Relaxed surfaces of NiSi64 (R-3m)

Miller indices refer to the conventional cell with roughly a = 15.5 Å, c = 19.0 Å. A slab's termination, or an adsorbate's site, needn't be the most stable one. Unless it was free, the lattice is the bulk crystal's, which may come from another functional.

A (12-35) slab (4 Ni and 256 Si atoms), relaxed in r2SCAN with the first 90 atoms held:
260
Lattice="10.9031 0 0 -0.0136 39.2889 0 0 0 26.0849" pbc="T T F"
Si 2.027 6.24 11.157
Si 7.471 6.24 11.184
Si 10.188 16.013 11.151
Si 4.759 16.062 11.164
Si 2.016 25.885 11.179
Si 7.468 25.882 11.166
Si 4.73 35.704 11.18
Si 10.188 35.721 11.185
Si 6.119 4.346 11.546
Si 0.661 4.36 11.535
Si 3.397 14.17 11.527
Si 0.659 23.989 11.545
Si 8.837 33.814 11.537
Si 8.809 14.171 11.58
Si 6.099 23.999 11.555
Si 3.361 33.824 11.585
Ni 10.876 18.139 11.741
Si 2.011 2.464 11.945
Si 7.488 2.455 11.896
Si 4.75 12.279 11.926
Si 10.19 12.289 11.936
Si 2.04 22.108 11.902
Si 4.73 31.932 11.935
Si 10.188 31.919 11.947
Si 7.452 22.108 11.954
Si 0.661 0.557 12.296
Si 6.119 0.574 12.301
Si 3.381 10.396 12.316
Si 8.832 10.394 12.302
Si 6.09 20.217 12.318
Si 0.66 20.265 12.331
Si 3.377 30.038 12.297
Si 8.822 30.039 12.324
Si 4.75 8.509 12.681
Si 10.19 8.504 12.694
Si 2.068 18.331 12.697
Si 7.448 18.329 12.688
Si 4.734 28.148 12.689
Si 10.198 28.155 12.672
Si 2.014 37.966 12.672
Si 7.458 37.976 12.696
Si 3.397 6.61 13.041
Si 8.845 26.258 13.044
Si 8.809 6.63 13.09
Si 0.66 16.404 13.104
Si 6.09 16.444 13.073
Si 3.366 26.265 13.077
Si 0.638 36.093 13.076
Si 6.102 36.08 13.063
Si 4.759 4.725 13.434
Si 10.188 4.764 13.403
Si 2.04 14.539 13.417
Si 4.734 24.377 13.444
Si 10.198 24.364 13.431
Si 7.47 34.193 13.43
Si 7.452 14.558 13.466
Si 1.99 34.2 13.464
Si 3.401 2.84 13.819
Si 8.781 2.838 13.81
Si 0.659 12.665 13.813
Si 6.099 12.66 13.826
Si 3.377 22.481 13.811
Si 8.822 22.492 13.836
Si 0.638 32.303 13.835
Si 6.102 32.31 13.818
Si 10.188 0.904 14.176
Si 4.759 0.952 14.19
Si 2.016 10.775 14.205
Si 7.468 10.772 14.191
Si 4.73 20.594 14.206
Si 10.188 20.611 14.211
Si 2.014 30.419 14.183
Si 7.458 30.419 14.21
Si 0.659 8.879 14.571
Si 6.099 8.889 14.581
Si 3.361 18.714 14.611
Si 8.837 18.704 14.562
Si 0.647 28.539 14.56
Si 6.106 28.525 14.572
Si 3.383 38.35 14.553
Si 8.795 38.35 14.605
Ni 10.876 3.029 14.766
Si 2.04 6.998 14.927
Si 7.474 26.634 14.922
Si 7.452 6.998 14.98
Si 4.73 16.823 14.961
Si 10.188 16.809 14.972
Si 1.998 26.644 14.97
Si 4.737 36.459 14.952
Si 10.176 36.469 14.962
Si 3.96 37.506 7.225
Si 1.277 8.011 7.305
Si 4.058 17.747 7.337
Si 6.738 27.609 7.307
Si 1.274 27.749 7.269
Si 6.785 7.979 7.383
Si 8.679 33.208 7.394
Si 9.495 37.355 7.384
Si 0.477 3.776 7.48
Si 5.928 3.768 7.508
Si 5.946 23.346 7.529
Si 0.521 23.556 7.51
Si 2.917 33.258 7.492
Si 3.148 13.533 7.565
Si 9.605 15.823 7.661
Si 10 35.149 7.834
Si 1.734 5.821 7.926
Si 7.208 5.787 7.941
Si 7.175 25.419 7.946
Si 1.728 25.587 7.943
Si 4.293 35.294 7.879
Si 10.027 11.441 8.045
Si 4.404 15.553 7.958
Ni 0.354 33.231 8.212
Si 9.178 13.624 8.292
Si 9.796 31.336 8.296
Si 6.922 1.848 8.439
Si 1.463 1.854 8.445
Si 6.071 19.05 8.402
Si 6.954 21.355 8.437
Si 4.065 31.383 8.412
Si 3.123 9.384 8.492
Si 8.614 9.398 8.494
Si 4.131 11.585 8.471
Si 1.669 21.796 8.535
Si 3.127 29.119 8.47
Si 8.628 29.123 8.484
Si 0.428 38.884 8.502
Si 5.862 38.906 8.464
Si 0.808 19.666 8.675
Si 7.776 17.263 8.82
Si 2.164 17.706 8.841
Si 2.179 37.272 8.842
Si 4.897 7.831 8.874
Si 10.351 7.823 8.875
Si 4.894 27.534 8.861
Si 10.359 27.517 8.864
Si 7.562 37.269 8.855
Si 0.589 15.82 9.168
Si 3.57 5.888 9.302
Si 9.029 5.879 9.331
Si 3.565 25.599 9.321
Si 9.02 25.565 9.309
Si 6.187 35.316 9.259
Si 6.219 15.618 9.363
Si 0.838 35.35 9.389
Si 4.779 3.89 9.616
Si 10.25 3.88 9.596
Si 1.915 13.839 9.59
Si 4.831 23.635 9.609
Si 10.245 23.571 9.605
Si 7.528 33.389 9.573
Si 7.367 13.653 9.718
Si 2.083 33.33 9.725
Si 8.779 2.027 9.947
Si 0.536 11.898 9.949
Si 5.992 31.567 9.938
Si 3.31 2.03 9.983
Si 6.001 11.753 9.979
Si 3.485 21.742 10.01
Si 8.754 21.706 9.991
Si 0.546 31.497 10.012
Si 4.719 0.176 10.447
Si 10.149 0.165 10.445
Si 7.456 9.959 10.446
Si 4.838 19.796 10.372
Si 10.138 19.847 10.354
Si 1.977 29.663 10.448
Si 7.418 29.698 10.435
Si 1.98 10.056 10.46
Si 0.661 8.147 10.848
Si 8.768 17.918 10.81
Si 3.418 17.97 10.822
Si 0.658 27.781 10.842
Si 6.111 27.799 10.84
Si 3.371 37.587 10.829
Si 8.792 37.584 10.834
Si 6.106 8.12 10.85
Si 6.086 5.128 15.318
Si 0.68 5.182 15.342
Si 3.39 14.942 15.303
Si 8.848 14.933 15.323
Si 6.134 24.735 15.309
Si 0.632 24.777 15.339
Si 3.409 34.573 15.313
Si 8.839 34.561 15.282
Si 7.452 3.253 15.709
Si 4.725 32.646 15.73
Si 10.235 32.728 15.731
Si 2.169 3.355 15.8
Si 4.8 13.093 15.78
Si 10.264 13.091 15.773
Si 2.08 22.939 15.762
Si 7.55 22.868 15.815
Si 3.341 11.228 16.14
Si 8.796 11.233 16.125
Si 0.717 21.026 16.107
Si 6.054 21.038 16.124
Si 6.115 1.304 16.159
Si 0.818 1.396 16.174
Si 3.272 30.83 16.156
Si 8.755 30.883 16.168
Si 4.558 9.239 16.438
Si 10.016 9.244 16.432
Si 7.214 19.006 16.383
Si 10.053 28.913 16.42
Si 2.052 38.781 16.401
Si 1.833 19.016 16.478
Si 4.6 28.86 16.463
Si 7.42 38.618 16.558
Si 0.766 36.895 16.751
Si 9.506 3.574 16.886
Si 3.223 7.307 16.917
Si 8.673 7.325 16.936
Si 0.478 17.101 16.941
Si 5.929 17.063 16.929
Si 3.271 26.957 16.893
Si 6.049 36.63 16.943
Si 8.469 26.918 16.999
Si 10.189 25.171 17.222
Si 6.531 32.586 17.24
Si 4.01 3.52 17.343
Si 4.985 5.746 17.316
Si 10.472 5.807 17.3
Si 1.186 13.282 17.319
Si 6.651 13.269 17.317
Si 2.232 15.501 17.289
Si 7.688 15.491 17.3
Si 3.914 23.065 17.3
Si 4.932 25.283 17.274
Si 7.611 34.716 17.28
Si 2.288 35.217 17.256
Si 9.805 21.305 17.506
Si 9.953 1.411 17.636
Si 0.527 33.544 17.668
Si 0.943 9.338 17.814
Si 6.39 9.313 17.82
Si 3.693 19.074 17.83
Si 9.02 19.074 17.779
Si 1.633 31.328 17.843
Si 8.727 23.352 17.891
Ni 10.491 27.319 17.894
Si 6.433 28.724 17.882
Si 3.831 38.841 17.854
Si 0.971 29.12 17.991
Si 7.657 11.348 18.24
Si 2.203 11.37 18.246
Si 4.925 21.143 18.24
Si 9.879 36.926 18.188
Si 5.045 1.597 18.277
Si 7.621 30.815 18.302
Si 4.145 36.629 18.429
Si 6.84 7.148 18.501
Si 1.41 7.179 18.512
Si 4.099 16.893 18.504
Si 9.556 16.937 18.543
Si 6.708 26.517 18.597
Si 8.668 38.934 18.563
Si 1.708 27.047 18.699
Si 9.509 34.735 18.784

A (12-35) slab (4 Ni and 256 Si atoms), relaxed in r2SCAN with the first 98 atoms held:
260
Lattice="10.9031 0 0 -0.0136 39.2889 0 0 0 25.7384" pbc="T T F"
Si 6.119 4.346 10.777
Si 0.661 4.36 10.766
Si 3.397 14.17 10.759
Si 8.809 14.171 10.811
Si 0.659 23.989 10.776
Si 6.099 23.999 10.786
Si 3.361 33.824 10.817
Si 8.837 33.814 10.768
Ni 10.876 18.139 10.972
Si 7.488 2.455 11.127
Si 2.04 22.108 11.133
Si 2.011 2.464 11.176
Si 4.75 12.279 11.158
Si 10.19 12.289 11.168
Si 7.452 22.108 11.185
Si 4.73 31.932 11.167
Si 10.188 31.919 11.178
Si 0.661 0.557 11.527
Si 6.119 0.574 11.532
Si 3.381 10.396 11.547
Si 8.832 10.394 11.533
Si 6.09 20.217 11.549
Si 3.377 30.038 11.529
Si 0.66 20.265 11.562
Si 8.822 30.039 11.556
Si 4.75 8.509 11.913
Si 10.19 8.504 11.926
Si 2.068 18.331 11.928
Si 7.448 18.329 11.92
Si 4.734 28.148 11.921
Si 10.198 28.155 11.903
Si 2.014 37.966 11.903
Si 7.458 37.976 11.928
Si 3.397 6.61 12.273
Si 8.809 6.63 12.321
Si 0.66 16.404 12.335
Si 6.09 16.444 12.304
Si 3.366 26.265 12.309
Si 8.845 26.258 12.275
Si 0.638 36.093 12.307
Si 6.102 36.08 12.294
Si 10.188 4.764 12.635
Si 2.04 14.539 12.649
Si 4.759 4.725 12.665
Si 7.452 14.558 12.697
Si 4.734 24.377 12.676
Si 10.198 24.364 12.662
Si 1.99 34.2 12.695
Si 7.47 34.193 12.661
Si 8.781 2.838 13.041
Si 0.659 12.665 13.044
Si 3.377 22.481 13.042
Si 6.102 32.31 13.049
Si 3.401 2.84 13.05
Si 6.099 12.66 13.057
Si 8.822 22.492 13.067
Si 0.638 32.303 13.066
Si 10.188 0.904 13.408
Si 4.759 0.952 13.421
Si 2.016 10.775 13.436
Si 7.468 10.772 13.423
Si 4.73 20.594 13.437
Si 10.188 20.611 13.442
Si 2.014 30.419 13.414
Si 7.458 30.419 13.441
Si 0.659 8.879 13.802
Si 6.099 8.889 13.812
Si 3.361 18.714 13.842
Si 8.837 18.704 13.794
Si 0.647 28.539 13.792
Si 6.106 28.525 13.803
Si 3.383 38.35 13.784
Si 8.795 38.35 13.837
Ni 10.876 3.029 13.998
Si 2.04 6.998 14.159
Si 7.452 6.998 14.211
Si 4.73 16.823 14.192
Si 10.188 16.809 14.204
Si 1.998 26.644 14.202
Si 7.474 26.634 14.153
Si 4.737 36.459 14.183
Si 10.176 36.469 14.193
Si 6.09 5.107 14.575
Si 0.66 5.155 14.588
Si 3.377 14.929 14.554
Si 8.822 14.929 14.581
Si 0.647 24.737 14.553
Si 6.106 24.754 14.558
Si 3.368 34.576 14.573
Si 8.819 34.573 14.559
Si 7.448 3.219 14.945
Si 4.734 13.038 14.946
Si 10.198 13.045 14.929
Si 2.014 22.856 14.929
Si 4.737 32.688 14.938
Si 2.068 3.221 14.954
Si 7.458 22.866 14.953
Si 10.176 32.683 14.951
Si 9.122 33.42 7.075
Si 4.097 33.867 7.135
Si 1.288 4.225 7.191
Si 6.748 4.269 7.241
Si 1.26 23.886 7.235
Si 4.007 14.033 7.264
Si 9.456 14.037 7.262
Si 6.737 23.837 7.296
Si 3.149 29.529 7.43
Si 5.925 0.013 7.498
Si 3.196 9.824 7.509
Si 8.648 9.819 7.482
Si 0.486 19.639 7.493
Si 5.912 19.634 7.473
Si 8.607 29.301 7.575
Si 7.155 2.088 7.913
Si 4.457 11.866 7.925
Si 9.898 11.865 7.922
Si 1.693 21.702 7.908
Si 7.181 21.66 7.92
Si 9.782 31.363 7.859
Si 4.368 31.645 7.856
Ni 0.327 33.173 7.852
Si 2.11 37.101 7.853
Si 1.83 2.092 7.974
Si 1.032 39.144 8.235
Si 3.157 5.679 8.437
Si 4.201 7.899 8.422
Si 9.652 7.908 8.423
Si 5.869 15.467 8.437
Si 6.892 17.693 8.387
Si 3.135 25.348 8.445
Si 4.154 27.611 8.405
Si 6.911 37.372 8.442
Si 8.621 5.677 8.452
Si 0.397 15.466 8.457
Si 8.596 25.237 8.468
Si 9.642 27.412 8.481
Si 5.885 35.157 8.454
Si 0.652 35.289 8.523
Si 1.308 17.766 8.719
Si 4.917 4.111 8.812
Si 10.371 4.07 8.797
Si 2.156 13.888 8.81
Si 7.621 13.885 8.823
Si 4.87 23.739 8.822
Si 10.348 23.671 8.826
Si 2.348 33.505 8.751
Si 7.539 33.485 8.858
Si 9.016 2.154 9.258
Si 6.295 11.941 9.298
Si 0.828 11.951 9.299
Si 3.553 21.776 9.261
Si 8.976 21.78 9.348
Si 0.76 31.542 9.303
Si 6.178 31.601 9.298
Si 3.64 2.166 9.355
Si 10.16 19.79 9.519
Si 4.798 0.134 9.616
Si 10.133 0.143 9.632
Si 7.51 9.944 9.595
Si 2.044 9.959 9.614
Si 4.785 19.79 9.59
Si 2.055 29.575 9.568
Si 7.43 29.625 9.625
Si 8.707 17.888 9.945
Si 3.288 37.596 9.925
Si 0.587 8.089 9.968
Si 6.051 8.08 9.959
Si 3.348 17.92 9.991
Si 0.605 27.702 9.958
Si 6.005 27.739 9.959
Si 8.753 37.517 9.98
Si 2 6.239 10.414
Si 7.457 6.227 10.437
Si 10.143 16.002 10.406
Si 4.733 16.055 10.422
Si 1.998 25.864 10.442
Si 7.429 25.888 10.424
Si 4.699 35.724 10.426
Si 10.201 35.682 10.4
Si 0.68 1.274 15.341
Si 6.117 1.338 15.301
Si 3.403 11.154 15.3
Si 8.862 11.165 15.277
Si 0.671 20.985 15.312
Si 6.117 20.986 15.306
Si 3.419 30.779 15.306
Si 8.843 30.796 15.31
Si 10.283 28.961 15.727
Si 4.807 9.301 15.768
Si 10.261 9.315 15.756
Si 2.063 19.13 15.792
Si 7.53 19.132 15.756
Si 4.842 28.909 15.801
Si 2.109 38.743 15.751
Si 7.513 38.79 15.789
Si 8.769 27.111 16.005
Si 3.352 7.429 16.119
Si 8.776 7.474 16.14
Si 0.616 17.255 16.142
Si 6.075 17.258 16.123
Si 0.629 36.892 16.119
Si 6.057 36.91 16.131
Si 3.311 27.075 16.164
Si 4.552 5.429 16.442
Si 9.982 5.476 16.436
Si 1.836 15.259 16.424
Si 7.279 15.257 16.442
Si 9.998 25.104 16.353
Si 1.836 34.897 16.438
Si 7.276 34.91 16.43
Si 4.645 25.145 16.476
Si 3.222 3.484 16.945
Si 8.681 3.513 16.895
Si 0.507 13.32 16.897
Si 5.954 13.313 16.909
Si 3.264 23.192 16.892
Si 8.658 23.195 16.926
Si 0.5 32.959 16.906
Si 5.945 32.967 16.913
Si 4.968 1.881 17.284
Si 10.429 1.926 17.292
Si 1.199 9.504 17.297
Si 6.656 9.477 17.309
Si 2.244 11.723 17.274
Si 7.701 11.711 17.256
Si 3.918 19.325 17.308
Si 9.372 19.336 17.298
Si 4.961 21.554 17.291
Si 10.403 21.578 17.271
Si 6.762 29.127 17.343
Si 2.204 31.322 17.265
Si 7.715 31.386 17.295
Si 3.932 38.936 17.32
Si 9.377 39.002 17.305
Ni 10.486 27.234 17.538
Si 1.023 29.115 17.455
Si 0.932 5.535 17.77
Si 6.395 5.509 17.809
Si 3.672 15.339 17.799
Si 9.118 15.344 17.809
Si 3.671 34.965 17.82
Si 9.119 35.015 17.792
Si 6.537 25.186 17.859
Si 0.84 25.306 17.901
Si 2.19 7.571 18.209
Si 4.922 17.396 18.223
Si 10.362 17.402 18.235
Si 7.916 27.231 18.229
Si 10.379 37.063 18.213
Si 7.644 7.563 18.263
Si 2.16 27.246 18.35
Si 4.93 37.013 18.255
Si 9.566 13.164 18.45
Si 1.353 23.107 18.393
Si 6.844 3.332 18.458
Si 1.363 3.368 18.467
Si 4.113 13.165 18.468
Si 6.872 22.978 18.538
Si 4.096 32.787 18.465
Si 9.568 32.844 18.467
